Relaxed structures from a DFT study of interstitial La at the 30° Shockley partial in Si (Fd-3m)

They can include metastable forms and reference structures, such as a clean host or a free molecule. Learned potentials proposed many of the starting structures, and made any amorphous part.

The defect in the perfect supercell (LaSi576, charge +3, net moment 1.4 μB), relaxed in r2SCAN:
577
Lattice="20.0042 -18.8602 0 20.0042 18.8602 0 0 0 15.3993" pbc="T T T"
Si 20.001 -16.5 0.001
Si 22.225 -15.721 0.001
Si 22.223 -13.361 0.001
Si 15.565 -13.334 0.001
Si 17.789 -12.562 0.001
Si 24.447 -12.584 0.001
Si 11.114 -10.199 0
Si 17.787 -10.206 -0.001
Si 24.441 -10.222 0.004
Si 26.668 -9.451 0.003
Si 13.339 -9.421 0.001
Si 20.01 -9.427 0
Si 13.34 -7.065 -0.001
Si 20.012 -7.07 -0.001
Si 8.889 -6.284 0
Si 15.564 -6.286 0
Si 22.235 -6.285 0
Si 8.89 -3.929 -0.001
Si 15.565 -3.93 -0.001
Si 22.235 -3.927 -0.001
Si 35.563 -3.937 0.023
Si 4.44 -3.147 -0.001
Si 11.115 -3.149 0
Si 17.788 -3.147 0
Si 24.456 -3.135 0.002
Si 4.439 -0.791 -0.001
Si 11.114 -0.793 -0.001
Si 17.786 -0.79 -0.001
Si 24.45 -0.777 -0.001
Si 37.784 -0.78 0.002
Si 0 0.001 0
Si 6.663 -0.014 0
Si 13.338 -0.014 -0.001
Si 20.007 -0.002 0
Si 26.668 0.018 0.005
Si 33.356 0.059 0.022
Si 6.66 2.341 0
Si 13.339 2.341 0
Si 20.006 2.356 -0.001
Si 26.67 2.377 0.001
Si 33.35 2.412 0.004
Si 8.886 3.114 0.002
Si 15.562 3.123 0.001
Si 22.226 3.145 0
Si 28.884 3.183 0.008
Si 35.576 3.172 0.003
Si 8.879 5.467 0.003
Si 15.566 5.478 0.005
Si 22.227 5.503 0
Si 28.89 5.536 0.002
Si 11.113 6.222 0.013
Si 17.783 6.274 0.001
Si 24.447 6.292 0.001
Si 31.117 6.306 0.002
Si 11.112 8.571 0.026
Si 17.786 8.632 0.004
Si 24.448 8.65 0
Si 13.35 9.35 0.02
Si 20.004 9.424 0.001
Si 26.668 9.44 0.001
Si 13.345 11.724 0.035
Si 20 11.782 0
Si 26.669 11.796 -0.001
Si 22.221 12.571 0
Si 22.221 14.928 -0.001
Si 31.083 -2.925 0.103
Si 31.088 -0.594 0.054
Si 18.895 -15.711 1.927
Si 18.894 -13.353 1.925
Si 25.556 -13.37 1.925
Si 14.451 -12.557 1.927
Si 21.116 -12.574 1.926
Si 14.451 -10.202 1.925
Si 21.114 -10.216 1.925
Si 27.778 -10.235 1.927
Si 10.001 -9.419 1.926
Si 16.675 -9.425 1.925
Si 23.336 -9.435 1.928
Si 10.002 -7.064 1.925
Si 16.677 -7.068 1.924
Si 23.349 -7.076 1.919
Si 30.008 -7.102 1.937
Si 12.227 -6.285 1.926
Si 18.901 -6.287 1.924
Si 25.576 -6.291 1.923
Si 32.212 -6.284 1.919
Si 5.552 -3.927 1.923
Si 12.228 -3.929 1.924
Si 18.902 -3.93 1.923
Si 25.579 -3.931 1.914
Si 32.248 -3.911 1.922
Si 7.777 -3.148 1.925
Si 14.453 -3.149 1.925
Si 21.124 -3.143 1.925
Si 27.808 -3.142 1.93
Si 34.462 -3.12 1.935
Si 1.108 -0.786 1.925
Si 7.777 -0.793 1.924
Si 14.452 -0.794 1.924
Si 21.12 -0.785 1.923
Si 27.783 -0.773 1.923
Si 34.458 -0.76 1.935
Si 3.331 -0.004 1.924
Si 10.001 -0.015 1.926
Si 16.674 -0.01 1.926
Si 23.339 0.005 1.926
Si 36.681 0.014 1.927
Si 10.001 2.339 1.927
Si 16.675 2.346 1.927
Si 3.33 2.354 1.924
Si 23.339 2.363 1.925
Si 29.992 2.438 1.948
Si 36.676 2.372 1.927
Si 5.554 3.133 1.925
Si 12.227 3.112 1.93
Si 18.894 3.137 1.926
Si 25.558 3.154 1.928
Si 32.229 3.175 1.934
Si 12.233 5.464 1.937
Si 18.895 5.495 1.926
Si 25.56 5.512 1.925
Si 32.231 5.529 1.927
Si 14.455 6.243 1.938
Si 7.776 6.267 1.925
Si 21.114 6.285 1.925
Si 27.777 6.308 1.929
Si 21.116 8.643 1.926
Si 27.781 8.663 1.925
Si 9.998 9.396 1.929
Si 16.673 9.415 1.928
Si 23.336 9.431 1.925
Si 16.661 11.777 1.924
Si 23.334 11.789 1.924
Si 18.884 12.569 1.921
Si 25.555 12.578 1.924
Si 18.888 14.929 1.924
Si 21.111 15.715 1.923
Si 29.967 0.098 1.987
Si 14.469 8.592 1.959
Si 20.004 -16.499 3.85
Si 22.227 -15.718 3.85
Si 22.226 -13.36 3.849
Si 15.56 -13.346 3.85
Si 24.449 -12.58 3.85
Si 17.784 -10.21 3.85
Si 24.449 -10.222 3.849
Si 13.341 -7.066 3.849
Si 20.014 -7.072 3.846
Si 8.888 -6.283 3.85
Si 15.566 -6.287 3.85
Si 22.239 -6.288 3.847
Si 8.89 -3.928 3.849
Si 15.568 -3.932 3.849
Si 22.241 -3.93 3.845
Si 4.441 -3.143 3.849
Si 17.792 -3.15 3.85
Si 24.465 -3.141 3.846
Si 4.442 -0.786 3.849
Si 11.115 -0.794 3.85
Si 17.788 -0.794 3.848
Si 24.45 -0.783 3.85
Si 0.001 0.003 3.85
Si 6.666 -0.006 3.849
Si 20.008 -0.004 3.849
Si 6.666 2.351 3.849
Si 20.007 2.355 3.849
Si 26.672 2.368 3.849
Si 8.89 3.131 3.849
Si 22.227 3.144 3.85
Si 8.891 5.488 3.849
Si 22.227 5.503 3.849
Si 11.115 6.267 3.85
Si 24.449 8.651 3.849
Si 13.336 9.422 3.848
Si 26.666 9.445 3.848
Si 13.343 11.788 3.846
Si 19.997 11.786 3.848
Si 26.667 11.8 3.848
Si 15.559 12.575 3.847
Si 22.22 12.574 3.848
Si 22.222 14.931 3.848
Si 17.783 15.723 3.849
Si 17.784 -12.568 3.851
Si 11.114 -10.199 3.85
Si 13.338 -9.421 3.85
Si 20.006 -9.43 3.85
Si 26.671 -9.441 3.851
Si 26.675 -7.082 3.851
Si 28.894 -6.295 3.854
Si 28.906 -3.936 3.854
Si 35.568 -3.926 3.854
Si 11.114 -3.149 3.85
Si 31.113 -3.124 3.851
Si 31.119 -0.76 3.853
Si 37.787 -0.779 3.851
Si 13.34 -0.016 3.851
Si 26.668 0.004 3.853
Si 33.34 0.022 3.856
Si 13.341 2.339 3.853
Si 33.341 2.379 3.852
Si 15.564 3.121 3.856
Si 28.88 3.19 3.87
Si 35.565 3.156 3.852
Si 15.566 5.477 3.86
Si 28.887 5.54 3.859
Si 17.782 6.278 3.851
Si 24.446 6.292 3.85
Si 31.116 6.306 3.853
Si 11.12 8.627 3.852
Si 17.787 8.639 3.852
Si 20.005 9.427 3.851
Si 18.894 -15.712 5.774
Si 18.894 -13.354 5.774
Si 25.56 -13.366 5.773
Si 14.449 -12.562 5.775
Si 21.116 -12.574 5.774
Si 14.45 -10.206 5.774
Si 21.117 -10.216 5.773
Si 27.785 -10.227 5.773
Si 10 -9.418 5.775
Si 16.673 -9.426 5.774
Si 23.339 -9.434 5.774
Si 10.002 -7.063 5.774
Si 16.679 -7.07 5.774
Si 23.343 -7.076 5.773
Si 30.014 -7.087 5.773
Si 12.227 -6.285 5.774
Si 18.904 -6.289 5.774
Si 25.564 -6.29 5.774
Si 32.227 -6.284 5.774
Si 5.552 -3.925 5.773
Si 12.228 -3.93 5.773
Si 18.907 -3.932 5.774
Si 25.568 -3.931 5.774
Si 32.238 -3.922 5.774
Si 14.454 -3.153 5.774
Si 7.777 -3.145 5.774
Si 21.132 -3.146 5.774
Si 27.786 -3.138 5.773
Si 34.455 -3.131 5.774
Si 1.11 -0.784 5.774
Si 7.778 -0.789 5.773
Si 14.454 -0.798 5.773
Si 21.119 -0.788 5.774
Si 27.787 -0.779 5.774
Si 34.454 -0.773 5.774
Si 3.333 -0.001 5.774
Si 10.002 -0.009 5.774
Si 16.677 -0.017 5.774
Si 23.337 0.001 5.774
Si 30.003 0.019 5.774
Si 36.676 0.01 5.774
Si 10.003 2.348 5.773
Si 16.679 2.338 5.773
Si 3.333 2.357 5.773
Si 23.338 2.36 5.774
Si 30.005 2.382 5.774
Si 36.676 2.368 5.774
Si 5.556 3.137 5.774
Si 12.226 3.128 5.773
Si 18.895 3.137 5.774
Si 25.557 3.148 5.774
Si 32.227 3.164 5.775
Si 12.227 5.486 5.773
Si 18.896 5.496 5.773
Si 25.559 5.509 5.774
Si 32.229 5.52 5.774
Si 7.779 6.275 5.773
Si 14.446 6.279 5.774
Si 21.116 6.286 5.774
Si 27.77 6.323 5.774
Si 14.446 8.643 5.774
Si 21.119 8.644 5.774
Si 27.777 8.673 5.774
Si 10.003 9.415 5.773
Si 16.669 9.425 5.774
Si 23.337 9.433 5.774
Si 16.669 11.784 5.773
Si 23.332 11.791 5.774
Si 18.889 12.573 5.774
Si 25.554 12.579 5.774
Si 18.892 14.932 5.774
Si 21.113 15.718 5.774
Si 20.004 -16.499 7.698
Si 22.227 -15.718 7.698
Si 22.226 -13.36 7.697
Si 15.56 -13.347 7.698
Si 17.784 -12.568 7.699
Si 24.449 -12.58 7.698
Si 11.114 -10.199 7.698
Si 17.784 -10.21 7.698
Si 24.448 -10.222 7.697
Si 13.338 -9.421 7.699
Si 20.006 -9.43 7.698
Si 26.671 -9.441 7.696
Si 13.341 -7.066 7.698
Si 20.014 -7.072 7.7
Si 26.675 -7.083 7.696
Si 8.888 -6.284 7.699
Si 15.566 -6.287 7.699
Si 22.238 -6.288 7.701
Si 28.894 -6.295 7.693
Si 8.89 -3.928 7.698
Si 15.567 -3.932 7.698
Si 22.241 -3.93 7.703
Si 28.905 -3.937 7.692
Si 35.568 -3.926 7.692
Si 17.792 -3.15 7.698
Si 4.441 -3.144 7.7
Si 11.114 -3.149 7.698
Si 24.465 -3.141 7.702
Si 31.112 -3.124 7.698
Si 4.442 -0.786 7.698
Si 11.115 -0.794 7.696
Si 17.788 -0.794 7.699
Si 24.449 -0.782 7.698
Si 31.119 -0.76 7.694
Si 37.787 -0.779 7.697
Si 0.001 0.003 7.699
Si 6.666 -0.006 7.699
Si 13.34 -0.017 7.696
Si 20.008 -0.004 7.699
Si 26.667 0.005 7.696
Si 33.34 0.022 7.694
Si 13.342 2.338 7.692
Si 6.666 2.351 7.697
Si 20.007 2.355 7.698
Si 26.672 2.368 7.699
Si 33.341 2.379 7.696
Si 8.89 3.13 7.698
Si 15.564 3.121 7.692
Si 22.227 3.144 7.699
Si 28.879 3.192 7.679
Si 35.565 3.156 7.698
Si 8.891 5.488 7.696
Si 15.566 5.477 7.686
Si 22.227 5.503 7.698
Si 28.887 5.542 7.689
Si 11.115 6.267 7.697
Si 17.782 6.278 7.697
Si 24.447 6.292 7.699
Si 31.116 6.306 7.697
Si 11.119 8.626 7.693
Si 17.786 8.638 7.694
Si 24.449 8.651 7.698
Si 13.336 9.422 7.701
Si 20.005 9.427 7.697
Si 26.667 9.445 7.701
Si 13.343 11.788 7.701
Si 19.998 11.786 7.699
Si 26.667 11.799 7.699
Si 15.56 12.576 7.701
Si 22.22 12.574 7.7
Si 22.222 14.931 7.699
Si 17.784 15.723 7.699
Si 18.895 -15.711 9.623
Si 18.893 -13.353 9.622
Si 25.556 -13.37 9.621
Si 14.451 -12.557 9.622
Si 21.116 -12.574 9.622
Si 14.451 -10.202 9.623
Si 21.114 -10.215 9.621
Si 27.777 -10.235 9.619
Si 10.001 -9.42 9.624
Si 16.675 -9.425 9.624
Si 23.336 -9.435 9.62
Si 10.002 -7.064 9.623
Si 16.677 -7.069 9.623
Si 23.348 -7.076 9.627
Si 30.008 -7.102 9.61
Si 12.227 -6.285 9.624
Si 18.901 -6.287 9.624
Si 25.576 -6.291 9.624
Si 32.212 -6.284 9.63
Si 5.552 -3.927 9.623
Si 12.228 -3.929 9.622
Si 18.902 -3.931 9.624
Si 25.578 -3.931 9.633
Si 32.247 -3.91 9.627
Si 7.777 -3.148 9.623
Si 14.453 -3.149 9.623
Si 21.124 -3.143 9.623
Si 27.808 -3.141 9.616
Si 34.462 -3.12 9.613
Si 1.108 -0.786 9.622
Si 7.777 -0.793 9.622
Si 14.452 -0.794 9.622
Si 21.12 -0.785 9.624
Si 27.782 -0.771 9.624
Si 34.457 -0.76 9.614
Si 3.331 -0.004 9.624
Si 10.001 -0.015 9.622
Si 16.674 -0.011 9.622
Si 23.339 0.004 9.623
Si 36.681 0.014 9.622
Si 29.965 0.102 9.557
Si 10.001 2.339 9.619
Si 16.675 2.346 9.62
Si 3.33 2.354 9.622
Si 23.339 2.363 9.623
Si 29.991 2.44 9.599
Si 36.676 2.372 9.622
Si 5.554 3.132 9.623
Si 12.227 3.112 9.617
Si 18.894 3.136 9.623
Si 25.558 3.154 9.622
Si 32.229 3.175 9.616
Si 12.233 5.463 9.608
Si 18.895 5.495 9.621
Si 25.559 5.512 9.623
Si 32.231 5.529 9.621
Si 14.455 6.243 9.61
Si 7.776 6.267 9.621
Si 21.114 6.284 9.623
Si 27.777 6.308 9.621
Si 14.468 8.592 9.59
Si 21.116 8.643 9.622
Si 27.781 8.663 9.623
Si 9.997 9.395 9.616
Si 16.672 9.415 9.62
Si 23.336 9.431 9.624
Si 16.662 11.776 9.623
Si 23.334 11.789 9.623
Si 18.885 12.569 9.627
Si 25.555 12.577 9.625
Si 18.889 14.929 9.623
Si 21.112 15.715 9.625
Si 31.079 -2.914 11.441
Si 20.001 -16.5 11.547
Si 22.225 -15.721 11.547
Si 22.223 -13.361 11.546
Si 15.565 -13.334 11.548
Si 17.789 -12.562 11.549
Si 24.447 -12.585 11.546
Si 11.114 -10.199 11.548
Si 17.787 -10.206 11.549
Si 24.441 -10.221 11.543
Si 26.668 -9.451 11.544
Si 13.339 -9.421 11.549
Si 20.01 -9.427 11.549
Si 13.34 -7.065 11.548
Si 20.012 -7.07 11.548
Si 8.889 -6.284 11.549
Si 15.564 -6.286 11.549
Si 22.234 -6.285 11.548
Si 28.922 -6.314 11.548
Si 8.89 -3.929 11.548
Si 15.565 -3.93 11.548
Si 22.234 -3.927 11.548
Si 35.563 -3.937 11.523
Si 4.44 -3.147 11.549
Si 11.114 -3.149 11.548
Si 17.788 -3.147 11.549
Si 24.455 -3.135 11.547
Si 4.439 -0.792 11.548
Si 11.114 -0.794 11.547
Si 17.786 -0.79 11.548
Si 24.45 -0.777 11.548
Si 37.784 -0.78 11.546
Si 31.085 -0.585 11.49
Si 0 0.001 11.548
Si 6.663 -0.014 11.547
Si 13.338 -0.014 11.548
Si 20.007 -0.002 11.549
Si 26.668 0.018 11.544
Si 33.355 0.06 11.528
Si 6.66 2.34 11.546
Si 13.339 2.341 11.546
Si 20.006 2.356 11.548
Si 26.67 2.377 11.547
Si 33.35 2.412 11.545
Si 8.886 3.113 11.545
Si 15.562 3.123 11.546
Si 22.226 3.145 11.549
Si 28.884 3.183 11.542
Si 35.576 3.173 11.546
Si 8.879 5.466 11.543
Si 15.565 5.478 11.541
Si 22.227 5.503 11.548
Si 28.89 5.535 11.547
Si 11.113 6.22 11.534
Si 17.782 6.274 11.547
Si 24.447 6.292 11.549
Si 31.117 6.306 11.548
Si 11.11 8.569 11.518
Si 17.786 8.632 11.543
Si 24.448 8.65 11.548
Si 13.347 9.348 11.531
Si 20.004 9.424 11.547
Si 26.668 9.44 11.549
Si 13.348 11.721 11.511
Si 20 11.782 11.547
Si 26.669 11.796 11.548
Si 22.222 12.571 11.549
Si 22.221 14.928 11.548
Si 26.672 -7.082 11.562
Si 28.916 -3.914 11.578
Si 15.554 12.561 11.56
Si 17.783 15.718 11.552
La 31.637 -5.149 13.45
Si 18.903 -15.704 13.474
Si 25.523 -13.412 13.473
Si 18.898 -13.346 13.473
Si 14.452 -12.556 13.475
Si 21.121 -12.571 13.474
Si 27.682 -10.339 13.473
Si 14.451 -10.201 13.474
Si 21.119 -10.213 13.473
Si 10.001 -9.42 13.475
Si 16.675 -9.423 13.474
Si 23.342 -9.433 13.473
Si 29.827 -7.396 13.472
Si 10.002 -7.065 13.474
Si 16.677 -7.067 13.473
Si 23.339 -7.075 13.473
Si 12.227 -6.285 13.474
Si 18.9 -6.286 13.474
Si 25.561 -6.281 13.474
Si 5.553 -3.928 13.473
Si 12.228 -3.929 13.473
Si 18.901 -3.929 13.473
Si 25.558 -3.924 13.473
Si 7.777 -3.148 13.474
Si 14.452 -3.149 13.474
Si 21.123 -3.142 13.474
Si 27.774 -3.113 13.473
Si 34.52 -3.13 13.473
Si 32.281 -2.381 13.473
Si 1.101 -0.794 13.473
Si 7.777 -0.793 13.473
Si 14.451 -0.794 13.473
Si 21.119 -0.784 13.473
Si 27.779 -0.752 13.474
Si 34.457 -0.734 13.474
Si 3.323 -0.017 13.474
Si 10.001 -0.014 13.473
Si 16.674 -0.01 13.474
Si 23.338 0.006 13.474
Si 36.706 0.039 13.474
Si 29.983 0.079 13.474
Si 3.315 2.336 13.473
Si 10 2.341 13.473
Si 16.674 2.346 13.473
Si 23.338 2.364 13.474
Si 29.997 2.428 13.474
Si 36.682 2.392 13.474
Si 5.535 3.101 13.473
Si 12.226 3.117 13.473
Si 18.894 3.137 13.474
Si 25.558 3.154 13.475
Si 32.232 3.177 13.475
Si 12.228 5.472 13.473
Si 18.894 5.495 13.473
Si 25.56 5.513 13.474
Si 32.231 5.531 13.474
Si 7.736 6.188 13.473
Si 14.457 6.244 13.473
Si 21.114 6.284 13.474
Si 27.777 6.308 13.474
Si 14.468 8.597 13.475
Si 21.115 8.642 13.473
Si 27.781 8.663 13.474
Si 9.923 9.157 13.472
Si 16.678 9.405 13.473
Si 23.335 9.431 13.474
Si 12.204 10.881 13.473
Si 16.672 11.766 13.473
Si 23.334 11.788 13.473
Si 18.89 12.565 13.474
Si 25.556 12.576 13.474
Si 18.887 14.923 13.473
Si 21.109 15.71 13.474
Si 26.674 -7.082 15.383
Si 28.924 -6.314 15.398
Si 28.917 -3.916 15.366
Si 15.553 12.562 15.387
Si 17.782 15.718 15.395
